Relaxed point defects in Pb8Zr5Ti3O24 (Pm)

Each is one defect in a periodic cell, named by the atoms that it adds and removes. Nearby atoms may have rearranged, and its site needn't be the most stable one. Unless it was free, the lattice is the bulk crystal's, which may come from another functional.

One interstitial Cl atom (ClO48Pb16Ti6Zr10, atomic moments summing to 0.9 μB), loosely relaxed in HSE06:
81
Lattice="8.1863 -8.0968 -0.0082 -8.1863 -8.0968 0.0082 -8.0481 0 -8.4191" pbc="T T T"
Pb -7.994 -14.105 -8.31
Pb -3.936 -10.253 -8.26
Pb -12.05 -10.195 -8.191
Pb -12.059 -6.032 -8.229
Pb -3.896 -5.99 -8.226
O -1.763 -6.018 -7.067
O -3.784 -12.109 -6.754
O -1.656 -10.133 -6.796
O -11.95 -8.054 -6.781
O -3.778 -8.044 -6.799
O -9.907 -6.046 -6.8
O -5.675 -14.071 -6.672
O -9.872 -10.126 -6.655
O -3.778 -4.017 -6.707
O -5.695 -10.188 -6.633
O -7.872 -8.026 -6.563
O -5.691 -5.961 -6.581
O -7.77 -4.008 -6.571
O -5.696 -2.053 -6.613
O -7.754 -12.252 -6.546
Zr -5.894 -8.114 -6.476
Zr -1.743 -8.118 -6.543
O 0.332 -7.887 -6.521
Zr -9.919 -12.148 -6.368
Ti -5.871 -12.139 -6.366
Zr -14.04 -8.087 -6.425
Zr -9.924 -8.095 -6.367
Zr -9.938 -4.03 -6.372
Ti -5.96 -4.001 -6.429
O -5.736 -12.124 -4.585
O -5.78 -3.932 -4.593
O -1.881 -8.871 -4.465
O -5.727 -8.089 -4.462
O -1.667 -12.052 -4.379
O -9.954 -7.995 -4.366
O 2.538 -7.949 -4.437
Cl -1.819 -6.661 -4.444
O -1.735 -3.875 -4.366
Pb -4.539 -5.989 -4.269
Pb -4.214 -10.072 -4.088
Pb 0.846 -5.988 -4.064
Pb -4.173 -2.18 -4.094
Pb -3.976 -14.346 -3.969
Pb 0.256 -10.222 -3.988
Pb -7.908 -10.2 -3.932
Pb -8.01 -6.128 -3.903
O 0.412 -12.167 -2.455
O -7.789 -8.024 -2.474
O 0.432 -7.949 -2.527
O 0.437 -4.081 -2.466
O -5.942 -10.096 -2.405
O 2.3 -10.085 -2.426
O -5.874 -6.032 -2.364
O 2.481 -5.966 -2.373
O -3.931 -3.939 -2.392
O -1.652 -14.142 -2.341
O -3.906 -11.961 -2.301
O -3.898 -8.194 -2.342
O 4.3 -8.068 -2.346
Zr -1.881 -4.101 -2.259
O -1.472 -2.031 -2.316
Zr -1.884 -12.098 -2.214
O -1.357 -10.112 -2.228
Zr -10.04 -8.126 -2.197
Zr -1.876 -8.098 -2.219
Ti 2.254 -8.172 -2.104
Ti -5.922 -8.12 -2.074
Ti -5.881 -12.116 -2.001
Ti -5.945 -4.083 -2.035
O -1.704 -6.06 -1.831
O 2.292 -12.108 -0.301
O -5.936 -8.077 -0.309
O 2.217 -8.113 -0.327
O 2.275 -3.981 -0.253
O -1.638 -11.998 -0.216
O -1.609 -8.22 -0.23
O 6.59 -8.174 -0.232
O -1.614 -3.906 -0.228
Pb -0.083 -2.129 -0.072
Pb -0.104 -10.127 -0.028
Pb -0.112 -6.102 -0.043

One interstitial Cl atom (ClO48Pb16Ti6Zr10, charge -1), loosely relaxed in HSE06:
81
Lattice="8.1863 -8.0968 -0.0082 -8.1863 -8.0968 0.0082 -8.0481 0 -8.4191" pbc="T T T"
Pb -8.044 -14.223 -8.341
Pb -12.095 -6.036 -8.269
Pb -3.91 -10.27 -8.25
Pb -12.044 -10.239 -8.201
Pb -3.904 -6.031 -8.224
O -1.77 -6.054 -7.112
O -3.775 -12.136 -6.773
O -1.691 -10.102 -6.767
O -11.946 -8.061 -6.801
O -9.887 -6.064 -6.781
O -5.695 -14.087 -6.681
O -9.918 -10.138 -6.748
O -3.775 -8.029 -6.724
O -3.772 -4.058 -6.688
O -5.67 -10.209 -6.629
O -7.882 -8.101 -6.575
O -5.728 -5.989 -6.6
O -7.783 -3.999 -6.554
O -5.672 -2.076 -6.601
O -7.774 -12.234 -6.455
Zr -5.902 -8.142 -6.475
O 0.33 -7.917 -6.461
Ti -5.879 -12.158 -6.362
Zr -14.019 -8.11 -6.423
Zr -9.934 -8.116 -6.374
Zr -1.756 -8.085 -6.358
Zr -9.932 -4.037 -6.397
Ti -5.973 -4.036 -6.42
Zr -9.911 -12.169 -6.348
O -5.669 -12.156 -4.595
O -5.775 -4.001 -4.598
O -5.785 -8.119 -4.457
Cl -1.775 -6.115 -4.484
O -1.686 -12.018 -4.392
O -1.825 -8.757 -4.387
O -9.941 -8.111 -4.367
O 2.576 -7.963 -4.437
O -1.817 -3.443 -4.376
Pb -4.563 -6.075 -4.251
Pb -4.112 -2.251 -4.173
Pb 0.089 -10.173 -4.081
Pb -4.141 -10.073 -4.103
Pb 0.934 -6.066 -4.099
Pb -8 -10.172 -3.998
Pb -3.956 -14.325 -3.94
Pb -7.981 -6.11 -3.876
O 0.445 -7.927 -2.535
O 0.424 -4.124 -2.525
O -1.691 -14.154 -2.369
O 0.382 -12.207 -2.442
O -5.935 -10.094 -2.373
O 2.29 -10.106 -2.385
O -3.905 -8.161 -2.38
O -7.802 -7.989 -2.438
O -5.884 -6.025 -2.371
O 2.529 -5.948 -2.37
O -3.907 -3.952 -2.422
O -3.892 -11.944 -2.31
O 4.304 -8.098 -2.32
Zr -1.87 -8.05 -2.322
Zr -1.854 -4.1 -2.292
Zr -1.874 -12.097 -2.192
O -1.381 -10.105 -2.205
Zr -10.045 -8.139 -2.168
O -1.411 -2.023 -2.206
Ti -5.937 -8.172 -2.077
Ti 2.278 -8.247 -2.111
Ti -5.962 -4.062 -2.051
Ti -5.893 -12.111 -2.016
O -1.761 -6.065 -1.774
O 2.308 -12.116 -0.318
O -1.564 -8.214 -0.269
O -5.941 -8.095 -0.303
O 2.232 -8.141 -0.325
O 2.27 -3.993 -0.27
O -1.659 -12.037 -0.2
O 6.618 -8.152 -0.207
O -1.643 -3.893 -0.243
Pb -0.13 -10.098 -0.065
Pb -0.125 -6.178 -0.08
Pb -0.125 -2.085 -0.06

One interstitial B atom (BO48Pb16Ti6Zr10, charge +3), loosely relaxed in r2SCAN:
81
Lattice="8.1863 -8.0968 -0.0082 -8.1863 -8.0968 0.0082 -8.0481 0 -8.4191" pbc="T T T"
Pb -8.055 -14.127 -8.255
Pb -3.964 -10.162 -8.255
Pb -12.119 -10.185 -8.236
Pb -7.763 -10.221 -8.235
Pb -3.689 -5.988 -8.219
Pb -7.77 -2.022 -8.248
B -9.841 -6.084 -8.106
O -1.734 -10.174 -7.014
O -9.92 -10.124 -6.993
O -3.845 -12.133 -6.652
O -5.747 -10.193 -6.658
O -7.876 -8.268 -6.666
O -11.958 -8.167 -6.697
O -3.792 -8.135 -6.707
O -9.843 -6.084 -6.7
O -5.802 -5.991 -6.668
O -3.823 -4.065 -6.653
O -5.734 -2.108 -6.663
O -5.845 -14.084 -6.603
O -7.768 -12.05 -6.599
O 0.34 -8.265 -6.637
O -7.783 -3.948 -6.64
Zr -9.937 -12.116 -6.366
Zr -5.869 -8.078 -6.358
Zr -1.751 -8.137 -6.413
O -1.63 -6.076 -6.441
Zr -9.936 -8.21 -6.321
Zr -14.002 -8.087 -6.325
Zr -9.962 -3.97 -6.327
Ti -5.893 -4.036 -6.293
Ti -5.837 -12.13 -6.245
O -5.802 -12.144 -4.454
O -5.811 -4.06 -4.495
O -1.709 -11.91 -4.398
O -9.91 -8.381 -4.369
O -1.769 -8.448 -4.404
O -5.772 -8.102 -4.373
O 2.419 -8.118 -4.363
O -1.72 -3.71 -4.39
Pb -4.053 -10.001 -4.051
Pb -4.093 -6.041 -4.057
Pb -7.979 -10.083 -3.963
Pb 0.198 -10.087 -3.987
Pb 0.411 -6.053 -4.025
Pb -4.077 -2 -4.047
Pb -4.024 -14.164 -3.939
Pb -7.883 -6.066 -3.933
O -1.762 -6.069 -2.873
O -1.766 -14.173 -2.625
O 0.348 -12.243 -2.457
O -3.91 -12.116 -2.43
O -5.908 -10.113 -2.379
O 2.266 -10.136 -2.411
O 4.285 -8.182 -2.392
O -3.895 -8.144 -2.387
O -7.825 -8.009 -2.429
O 0.362 -7.98 -2.445
O -5.807 -6.067 -2.398
O 2.378 -6.094 -2.39
O 0.381 -4.197 -2.427
O -3.907 -4.02 -2.423
Zr -1.84 -8.047 -2.317
Zr -1.847 -4.085 -2.331
Zr -1.849 -12.122 -2.188
Ti -5.883 -12.026 -2.182
Ti 2.28 -8.142 -2.176
Ti -5.961 -3.99 -2.173
O -1.549 -10.084 -2.127
Zr -10.034 -8.116 -2.138
Ti -5.945 -8.086 -2.142
O -1.522 -2.071 -2.093
O 2.264 -12.134 -0.38
O 2.304 -4.052 -0.379
O -5.925 -8.067 -0.318
O 2.246 -8.092 -0.339
O -1.796 -7.318 -0.275
O -1.806 -4.829 -0.26
O -1.783 -12.436 -0.193
O 6.429 -7.793 -0.191
Pb 0.883 -5.975 -0.248
Pb -4.521 -5.968 -0.05

One interstitial B atom (BO48Pb16Ti6Zr10, charge +1), loosely relaxed in r2SCAN:
81
Lattice="8.1863 -8.0968 -0.0082 -8.1863 -8.0968 0.0082 -8.0481 0 -8.4191" pbc="T T T"
Pb -8.051 -14.178 -8.383
Pb -8.051 -10.096 -8.399
Pb -8.131 -6.034 -8.416
Pb -8.07 -1.969 -8.389
Pb -3.911 -10.272 -8.286
Pb -12.036 -10.214 -8.178
Pb -12.083 -6.017 -8.249
Pb -3.889 -6.014 -8.242
O -9.944 -10.17 -6.855
O -1.782 -10.132 -6.884
O -3.793 -12.213 -6.769
O -11.954 -8.078 -6.787
O -5.78 -14.119 -6.696
O -3.765 -7.999 -6.724
O -5.827 -6.029 -6.698
O -3.777 -4.193 -6.66
O -7.733 -3.882 -6.732
O -7.746 -12.049 -6.572
O -5.589 -10.196 -6.58
O -7.849 -8.275 -6.585
O 0.349 -8.311 -6.556
O -9.822 -6.079 -6.634
O -1.503 -6.103 -6.607
Zr -5.864 -8.097 -6.545
Ti -5.902 -4.039 -6.451
O -5.55 -2.128 -6.515
Zr -9.916 -12.184 -6.373
Ti -5.893 -12.165 -6.422
Zr -14.035 -8.103 -6.367
Zr -9.931 -8.129 -6.377
Zr -1.74 -8.122 -6.354
Zr -9.932 -4.025 -6.321
O -5.682 -12.189 -4.587
O -5.851 -4.215 -4.578
O -2.233 -11.717 -4.385
O -9.978 -8.363 -4.403
O -1.705 -8.299 -4.371
O 2.484 -8.072 -4.379
Pb -8.117 -5.459 -4.43
O -1.647 -3.904 -4.382
O -5.948 -7.949 -4.329
Pb -4.11 -10.351 -4.233
Pb -4.211 -5.89 -4.057
Pb -4.169 -2.006 -4.087
Pb -4.135 -14.119 -4.035
Pb -7.999 -10.371 -4.044
Pb 0.262 -10.014 -3.958
Pb 0.339 -6.078 -3.934
B -7.093 -7.406 -3.772
O -7.628 -8.032 -2.671
O -1.717 -14.143 -2.649
O 2.274 -10.104 -2.459
O 0.412 -8.043 -2.489
O -1.62 -6.069 -2.467
O 0.411 -4.131 -2.45
O 0.364 -12.236 -2.413
O 2.373 -6.068 -2.384
O -3.922 -3.975 -2.448
O -3.961 -12.121 -2.31
O -5.897 -10.186 -2.294
O 4.293 -8.164 -2.331
Zr -10.068 -8.068 -2.297
O -1.434 -2.019 -2.26
Zr -1.893 -12.142 -2.215
O -1.433 -10.13 -2.187
O -3.894 -8.21 -2.241
Zr -1.862 -8.105 -2.231
O -5.692 -6.038 -2.247
Zr -1.885 -4.037 -2.209
Ti 2.285 -8.162 -2.12
Ti -5.909 -12.188 -1.981
Ti -5.725 -8.346 -1.961
Ti -5.968 -4.151 -2.045
O 2.292 -12.08 -0.275
O 2.239 -8.179 -0.289
O 6.666 -7.962 -0.31
O -1.721 -12.336 -0.22
O -5.977 -8.247 -0.214
O -1.58 -8.014 -0.233
O -1.73 -4.175 -0.211
O 2.322 -4.07 -0.217

One interstitial B atom (BO48Pb16Ti6Zr10, charge +2, atomic moments summing to 0.9 μB), loosely relaxed in r2SCAN:
81
Lattice="8.1863 -8.0968 -0.0082 -8.1863 -8.0968 0.0082 -8.0481 0 -8.4191" pbc="T T T"
Pb -8.092 -10.036 -8.397
Pb -8.075 -6.174 -8.377
Pb -7.94 -13.719 -8.277
Pb -7.928 -2.502 -8.323
Pb -12.079 -10.197 -8.246
Pb -3.898 -10.191 -8.234
Pb -12.061 -5.997 -8.235
Pb -3.9 -6.011 -8.237
O -3.738 -8.102 -6.957
O -11.997 -8.098 -6.936
O -1.703 -10.111 -6.802
O -1.745 -6.074 -6.8
O -3.809 -12.125 -6.679
O -9.906 -10.118 -6.723
O -9.934 -6.069 -6.715
O -3.815 -4.028 -6.688
O -5.739 -2.087 -6.661
O -5.704 -14.096 -6.649
O -5.657 -10.194 -6.555
O -7.758 -12.134 -6.507
O -7.847 -8.068 -6.49
O -5.633 -5.996 -6.55
O -7.757 -4.079 -6.526
Ti -5.857 -12.136 -6.359
Zr -14.108 -8.097 -6.397
Zr -9.961 -8.096 -6.377
Zr -5.84 -8.1 -6.406
Ti -5.855 -4.057 -6.369
Zr -9.968 -12.138 -6.341
Zr -1.721 -8.099 -6.293
Zr -9.956 -4.047 -6.338
O 0.301 -8.026 -6.201
O -5.707 -12.176 -4.531
O -5.707 -4.006 -4.544
O -1.726 -12.093 -4.362
O -10.05 -8.102 -4.367
O -5.579 -8.095 -4.391
O -1.986 -8.115 -4.352
O 2.609 -8.097 -4.434
O -1.714 -4.052 -4.365
Pb -4.143 -10.327 -4.169
Pb -4.161 -5.886 -4.162
Pb -4.188 -14.181 -4.089
Pb -4.193 -2.03 -4.087
Pb -7.922 -10.289 -3.966
Pb 0.31 -6.083 -3.957
Pb 0.3 -10.126 -3.946
Pb -7.891 -5.93 -3.948
O 0.393 -8.092 -2.555
O 0.393 -12.155 -2.474
O -5.845 -10.205 -2.467
O -5.853 -5.976 -2.487
O 0.39 -4.025 -2.465
O -1.59 -14.17 -2.368
O -3.921 -12.148 -2.356
O 2.307 -10.104 -2.437
O -7.787 -8.092 -2.385
Ti -5.68 -8.115 -2.396
O 2.31 -6.083 -2.446
O -3.93 -4.035 -2.357
O -1.594 -2.024 -2.358
O -1.508 -10.115 -2.296
Zr -10.142 -8.099 -2.349
O -1.527 -6.077 -2.33
Zr -1.887 -12.145 -2.22
Zr -1.871 -8.094 -2.237
O 4.255 -8.09 -2.181
Zr -1.896 -4.056 -2.221
Ti -5.907 -12.137 -2.07
Ti 2.244 -8.096 -2.079
Ti -5.91 -4.054 -2.055
O -3.878 -8.084 -1.947
B -7.799 -8.096 -0.976
O 7.301 -8.097 -0.436
O 2.255 -12.134 -0.271
O -6.586 -8.102 -0.345
O 2.127 -8.087 -0.283
O 2.263 -4.062 -0.278
O -1.641 -12.09 -0.194
O -1.5 -8.089 -0.205
O -1.656 -4.105 -0.197

One interstitial B atom (BO48Pb16Ti6Zr10, charge +3), loosely relaxed in HSE06:
81
Lattice="8.1863 -8.0968 -0.0082 -8.1863 -8.0968 0.0082 -8.0481 0 -8.4191" pbc="T T T"
Pb -8.084 -14.137 -8.265
Pb -12.115 -10.189 -8.201
Pb -7.785 -10.219 -8.21
Pb -3.957 -10.17 -8.22
Pb -3.691 -5.981 -8.202
Pb -7.79 -2.017 -8.219
B -9.851 -6.084 -8.123
O -1.728 -10.18 -6.987
O -9.914 -10.12 -6.967
O -3.836 -12.125 -6.663
O -5.748 -10.192 -6.666
O -7.874 -8.265 -6.673
O -11.959 -8.179 -6.676
O -3.789 -8.137 -6.699
O -9.851 -6.084 -6.723
O -5.799 -5.989 -6.679
O -3.811 -4.061 -6.665
O -5.737 -2.109 -6.668
O -5.829 -14.084 -6.604
O -7.763 -12.051 -6.606
O 0.343 -8.261 -6.647
O -7.775 -3.95 -6.644
O -1.64 -6.074 -6.475
Zr -9.933 -12.111 -6.359
Zr -5.873 -8.078 -6.366
Zr -1.747 -8.141 -6.408
Zr -9.931 -8.202 -6.314
Zr -14.006 -8.084 -6.327
Zr -9.961 -3.979 -6.319
Ti -5.904 -4.034 -6.285
Ti -5.848 -12.129 -6.242
O -5.797 -12.141 -4.48
O -5.816 -4.059 -4.517
O -1.702 -11.947 -4.4
O -1.751 -8.425 -4.407
O -9.892 -8.348 -4.372
O -5.776 -8.11 -4.394
O 2.423 -8.13 -4.38
O -1.706 -3.734 -4.393
Pb 0.192 -10.08 -3.972
Pb -4.078 -9.985 -4.044
Pb 0.409 -6.057 -3.999
Pb -4.108 -6.044 -4.032
Pb -4.095 -1.99 -4.032
Pb -4.031 -14.168 -3.911
Pb -7.987 -10.082 -3.946
Pb -7.887 -6.069 -3.897
O -1.755 -6.07 -2.862
O -1.751 -14.174 -2.587
O 0.356 -12.231 -2.456
O 0.373 -7.994 -2.453
O -3.906 -12.127 -2.434
O -5.893 -10.115 -2.389
O 2.278 -10.137 -2.417
O 4.29 -8.175 -2.401
O -3.891 -8.138 -2.41
O -7.815 -8.024 -2.418
O -5.816 -6.07 -2.407
O 2.373 -6.098 -2.402
O 0.393 -4.187 -2.438
O -3.905 -4.032 -2.436
Zr -1.842 -8.045 -2.327
Zr -1.85 -4.088 -2.343
Zr -1.851 -12.119 -2.196
Ti -5.88 -12.023 -2.181
Ti 2.28 -8.139 -2.164
Ti -5.961 -3.985 -2.165
O -1.557 -10.085 -2.149
Zr -10.036 -8.119 -2.142
Ti -5.945 -8.084 -2.128
O -1.534 -2.071 -2.117
O 2.277 -12.136 -0.401
O 2.251 -8.08 -0.355
O 2.31 -4.062 -0.406
O -5.907 -8.066 -0.333
O -1.809 -7.317 -0.289
O -1.814 -4.829 -0.273
O -1.777 -12.419 -0.199
O 6.43 -7.818 -0.195
Pb 0.87 -5.968 -0.234
Pb -4.528 -5.96 -0.026

One interstitial B atom (BO48Pb16Ti6Zr10, charge +2, atomic moments summing to 0.9 μB), loosely relaxed in HSE06:
81
Lattice="8.1863 -8.0968 -0.0082 -8.1863 -8.0968 0.0082 -8.0481 0 -8.4191" pbc="T T T"
Pb -8.12 -10.029 -8.393
Pb -8.103 -6.182 -8.371
Pb -7.971 -13.713 -8.277
Pb -7.968 -2.501 -8.311
Pb -12.069 -10.203 -8.208
Pb -3.892 -10.187 -8.198
Pb -12.05 -5.989 -8.2
Pb -3.891 -6.014 -8.198
O -11.992 -8.099 -6.925
O -3.736 -8.1 -6.926
O -1.691 -10.115 -6.784
O -1.726 -6.071 -6.783
O -5.695 -14.094 -6.664
O -3.798 -12.13 -6.688
O -9.903 -10.122 -6.718
O -9.929 -6.065 -6.712
O -3.803 -4.03 -6.692
O -5.724 -2.091 -6.671
O -5.654 -10.194 -6.571
O -5.635 -5.994 -6.565
O -7.754 -12.138 -6.524
O -7.843 -8.069 -6.518
O -7.754 -4.071 -6.537
Ti -5.865 -12.142 -6.361
Zr -14.113 -8.096 -6.415
Zr -9.952 -8.095 -6.384
Zr -5.841 -8.1 -6.398
Ti -5.866 -4.05 -6.363
Zr -9.964 -12.139 -6.332
Zr -1.71 -8.099 -6.286
Zr -9.955 -4.047 -6.33
O 0.306 -8.041 -6.207
O -5.708 -12.182 -4.571
O -5.711 -4.002 -4.575
O 2.602 -8.096 -4.459
O -1.708 -12.115 -4.361
O -10.026 -8.101 -4.378
O -5.583 -8.092 -4.408
O -1.944 -8.108 -4.35
O -1.702 -4.043 -4.363
Pb -4.176 -10.318 -4.15
Pb -4.212 -14.197 -4.083
Pb -4.186 -5.894 -4.15
Pb -4.214 -2.008 -4.079
Pb -7.917 -10.315 -3.934
Pb 0.294 -10.115 -3.919
Pb 0.304 -6.09 -3.928
Pb -7.896 -5.898 -3.923
O 0.401 -12.142 -2.467
O -5.842 -10.241 -2.503
O 0.404 -8.091 -2.538
O 2.315 -6.084 -2.452
O -5.85 -5.949 -2.511
O 0.398 -4.044 -2.459
O -1.583 -14.168 -2.367
O -3.92 -12.164 -2.365
O 2.311 -10.104 -2.444
Zr -10.134 -8.099 -2.365
O -7.782 -8.093 -2.372
Ti -5.693 -8.105 -2.378
O -3.927 -4.023 -2.367
O -1.584 -2.026 -2.361
O -1.517 -10.117 -2.3
O -1.535 -6.074 -2.326
Zr -1.897 -12.144 -2.223
Zr -1.875 -8.094 -2.237
O 4.264 -8.092 -2.215
Zr -1.903 -4.055 -2.223
Ti -5.907 -12.15 -2.051
Ti 2.249 -8.096 -2.07
O -3.88 -8.088 -2.007
Ti -5.908 -4.042 -2.045
B -7.815 -8.096 -0.974
O 7.287 -8.097 -0.442
O 2.263 -12.136 -0.291
O -6.599 -8.101 -0.339
O 2.152 -8.087 -0.301
O 2.267 -4.058 -0.294
O -1.644 -12.097 -0.197
O -1.51 -8.091 -0.212
O -1.66 -4.093 -0.2

One interstitial B atom (BO48Pb16Ti6Zr10, charge +1), loosely relaxed in HSE06:
81
Lattice="8.1863 -8.0968 -0.0082 -8.1863 -8.0968 0.0082 -8.0481 0 -8.4191" pbc="T T T"
Pb -8.095 -14.203 -8.401
Pb -8.079 -10.085 -8.391
Pb -8.096 -1.976 -8.376
Pb -3.898 -10.297 -8.253
Pb -12.082 -6.011 -8.215
Pb -3.905 -6.009 -8.216
Pb -12.026 -10.219 -8.141
O -1.774 -10.131 -6.862
O -3.778 -12.201 -6.771
O -9.936 -10.167 -6.837
O -11.951 -8.09 -6.76
O -5.756 -14.119 -6.671
O -3.764 -7.994 -6.699
O -9.839 -6.072 -6.655
O -5.817 -6.029 -6.705
O -3.762 -4.184 -6.672
O -7.731 -3.887 -6.739
O -7.741 -12.052 -6.573
O -5.595 -10.196 -6.604
O 0.348 -8.296 -6.589
O -7.849 -8.249 -6.619
O -1.504 -6.103 -6.609
Zr -5.863 -8.099 -6.543
Ti -5.914 -4.041 -6.453
O -5.561 -2.131 -6.528
Zr -9.908 -12.187 -6.374
Ti -5.909 -12.168 -6.423
Zr -14.039 -8.103 -6.381
Zr -9.927 -8.124 -6.377
Zr -1.741 -8.12 -6.349
Zr -9.923 -4.027 -6.316
O -5.679 -12.177 -4.614
O -5.858 -4.216 -4.613
O -2.232 -11.731 -4.387
O -9.952 -8.308 -4.406
O -1.679 -8.283 -4.373
O 2.471 -8.087 -4.401
Pb -8.114 -5.477 -4.393
O -1.626 -3.916 -4.388
O -5.976 -7.953 -4.342
Pb -4.107 -10.374 -4.244
Pb -4.198 -1.993 -4.079
Pb -4.172 -14.139 -4.04
Pb -8 -10.383 -4.024
Pb -4.231 -5.885 -4.045
Pb 0.268 -10.004 -3.926
Pb 0.337 -6.085 -3.906
B -7.097 -7.413 -3.756
O -1.707 -14.14 -2.612
O -7.606 -8.035 -2.646
O 2.282 -10.102 -2.455
O 0.423 -8.053 -2.476
O -1.616 -6.069 -2.455
O 0.422 -4.119 -2.453
O -3.917 -3.978 -2.459
O 0.376 -12.234 -2.422
O 4.29 -8.157 -2.362
O 2.37 -6.07 -2.401
O -3.959 -12.124 -2.327
O -5.883 -10.191 -2.274
O -3.895 -8.197 -2.264
Zr -10.078 -8.067 -2.307
O -5.684 -6.022 -2.261
O -1.452 -2.015 -2.285
Zr -1.898 -12.144 -2.215
O -1.448 -10.131 -2.195
Zr -1.869 -8.106 -2.239
Zr -1.887 -4.035 -2.218
Ti 2.288 -8.163 -2.103
Ti -5.902 -12.185 -1.973
Ti -5.711 -8.365 -1.951
Ti -5.967 -4.16 -2.031
O 2.303 -12.102 -0.284
O 2.263 -8.161 -0.299
O 6.644 -7.964 -0.321
O -1.711 -12.324 -0.223
O -5.943 -8.233 -0.219
O -1.599 -8.02 -0.245
O -1.721 -4.158 -0.228
O 2.329 -4.085 -0.236
Pb -0.108 -6.044 0.001

One interstitial Ni atom (NiO48Pb16Ti6Zr10, charge +2), loosely relaxed in r2SCAN:
81
Lattice="8.1863 -8.0968 -0.0082 -8.1863 -8.0968 0.0082 -8.0481 0 -8.4191" pbc="T T T"
Pb -7.874 -13.583 -8.374
Pb -8.113 -9.983 -8.409
Pb -8.093 -6.19 -8.379
Pb -12.092 -10.227 -8.225
Pb -3.86 -10.167 -8.189
Pb -3.866 -6.006 -8.189
Pb -12.078 -5.946 -8.216
O 0.387 -8.102 -6.899
O -9.9 -10.096 -6.759
O -1.703 -10.135 -6.773
O -11.965 -8.062 -6.807
O -3.734 -8.066 -6.779
O -3.804 -12.145 -6.68
O -9.884 -6.063 -6.701
O -1.66 -6.027 -6.703
O -3.8 -4.037 -6.682
O -5.723 -14.057 -6.63
O -7.844 -8.079 -6.634
O -5.646 -5.991 -6.565
O -7.739 -4.063 -6.553
O -5.677 -2.1 -6.596
O -7.733 -12.065 -6.548
O -5.619 -10.168 -6.537
Zr -13.998 -8.078 -6.408
Zr -5.849 -8.084 -6.375
Zr -1.698 -8.082 -6.444
Zr -9.94 -12.117 -6.336
Ti -5.846 -12.109 -6.296
Zr -9.943 -8.084 -6.345
Ti -5.856 -4.052 -6.308
Zr -9.934 -4.039 -6.332
O -5.727 -12.121 -4.488
O -5.735 -4.05 -4.498
O -1.669 -12.043 -4.365
O -9.893 -8.138 -4.368
O -5.777 -8.059 -4.351
O -1.532 -8.126 -4.435
O 2.428 -8.072 -4.44
O -1.648 -3.984 -4.366
Pb -4.177 -10.202 -4.11
Pb -4.195 -5.991 -4.105
Pb -4.197 -1.989 -4.07
Pb -4.149 -14.194 -4.03
Pb 0.214 -10.079 -3.993
Pb 0.258 -6.1 -3.977
Pb -7.973 -10.203 -3.949
Pb -7.917 -6.001 -3.917
O -1.69 -14.141 -2.462
O -5.864 -10.09 -2.46
O -5.85 -6.051 -2.459
O 0.386 -12.202 -2.417
O -3.93 -12.074 -2.397
O 2.309 -10.117 -2.424
O 0.408 -8.051 -2.435
O 4.236 -8.09 -2.374
O -1.551 -6.063 -2.423
O 2.344 -6.038 -2.413
O -3.939 -4.05 -2.402
O 0.4 -3.996 -2.417
O -1.607 -2.027 -2.357
O -1.497 -10.093 -2.336
Zr -10.117 -8.089 -2.266
O -3.913 -8.083 -2.345
Zr -1.881 -8.078 -2.275
Zr -1.899 -12.12 -2.234
Ti -5.837 -8.11 -2.235
O -7.837 -8.049 -2.246
Zr -1.918 -4.049 -2.243
Ti -5.913 -12.18 -2.092
Ti 2.247 -8.101 -2.069
Ti -5.92 -4.001 -2.091
O -6.008 -8.093 -0.35
O 2.298 -12.127 -0.311
Ni -7.892 -8.074 -0.35
O -1.594 -8.054 -0.261
O 2.251 -8.092 -0.274
O 6.604 -8.046 -0.273
O 2.305 -4.013 -0.309
O -1.685 -12.082 -0.209
O -1.689 -4.122 -0.215
Pb 0.136 -2.583 -0.014

One interstitial Ni atom (NiO48Pb16Ti6Zr10, charge +4), loosely relaxed in r2SCAN:
81
Lattice="8.1863 -8.0968 -0.0082 -8.1863 -8.0968 0.0082 -8.0481 0 -8.4191" pbc="T T T"
Pb -7.959 -10.275 -8.391
Pb -4.105 -10.043 -8.405
Pb -8 -6.009 -8.383
Pb -7.998 -1.949 -8.385
Pb -12.31 -10.283 -8.344
Pb -3.952 -6.002 -8.253
Pb -7.952 -14.127 -8.081
O -1.756 -6.055 -6.757
O -3.857 -11.929 -6.713
O -5.941 -10.16 -6.723
O -3.764 -8.297 -6.688
O -9.967 -6.053 -6.744
O -5.965 -2.174 -6.684
O -5.57 -14.108 -6.598
O -7.725 -12.326 -6.596
O -11.961 -8.454 -6.634
O 0.361 -7.898 -6.633
O -3.81 -3.876 -6.632
Zr -10.002 -8.169 -6.539
Zr -10.072 -3.975 -6.514
Zr -9.977 -12.113 -6.368
O -9.419 -10.113 -6.425
O -1.282 -10.146 -6.438
Zr -14.013 -8.117 -6.395
Zr -1.764 -8.116 -6.394
O -5.43 -6.006 -6.429
Ti -5.852 -12.116 -6.347
Zr -5.82 -8.095 -6.32
O -7.818 -7.608 -6.328
O -7.728 -4.491 -6.297
Ti -5.816 -4.063 -6.198
Pb -8.464 -6.049 -4.834
O -5.727 -12.03 -4.546
O -1.739 -12.48 -4.447
O 2.451 -8.219 -4.41
O -1.616 -8.006 -4.375
O -9.896 -7.741 -4.438
O -1.6 -4.135 -4.376
O -5.645 -3.952 -4.418
O -5.617 -8.215 -4.341
Pb -4.093 -14.148 -4.138
Pb -7.957 -10.267 -4.129
Pb -4.101 -10.172 -4.06
Pb 0.23 -9.974 -4.132
Pb -4.12 -6.11 -4.088
Pb 0.152 -6.083 -4.056
Pb -4.1 -1.889 -4.063
O -1.593 -10.155 -2.539
O 0.416 -8.143 -2.456
O 2.309 -6.074 -2.463
O 0.42 -4.006 -2.468
O -1.582 -1.995 -2.548
O 0.426 -12.309 -2.434
O -3.893 -12.226 -2.391
O 4.303 -8.05 -2.381
O -7.745 -7.941 -2.382
Ni -7.726 -6.08 -2.424
O -5.89 -6.08 -2.422
O -5.775 -10.133 -2.303
O 2.396 -10.138 -2.309
O -3.858 -8.033 -2.302
O -1.508 -6.071 -2.253
O -3.87 -4.137 -2.302
O -1.387 -14.168 -2.191
Zr -1.873 -12.13 -2.2
Zr -10.045 -8.112 -2.18
Zr -1.825 -8.108 -2.193
Zr -1.837 -4.039 -2.225
Ti -5.943 -12.229 -2.093
Ti -5.824 -8.231 -2.126
Ti 2.242 -8.001 -2.121
Ti -5.839 -3.927 -2.148
O 2.342 -12.198 -0.344
O -5.816 -8.083 -0.289
O 2.286 -7.985 -0.284
O 2.293 -4.193 -0.309
O -1.701 -11.983 -0.184
O 6.482 -8.3 -0.205
O -1.538 -8.245 -0.17
O -1.555 -3.91 -0.17
Pb -4.248 -5.952 -0.046
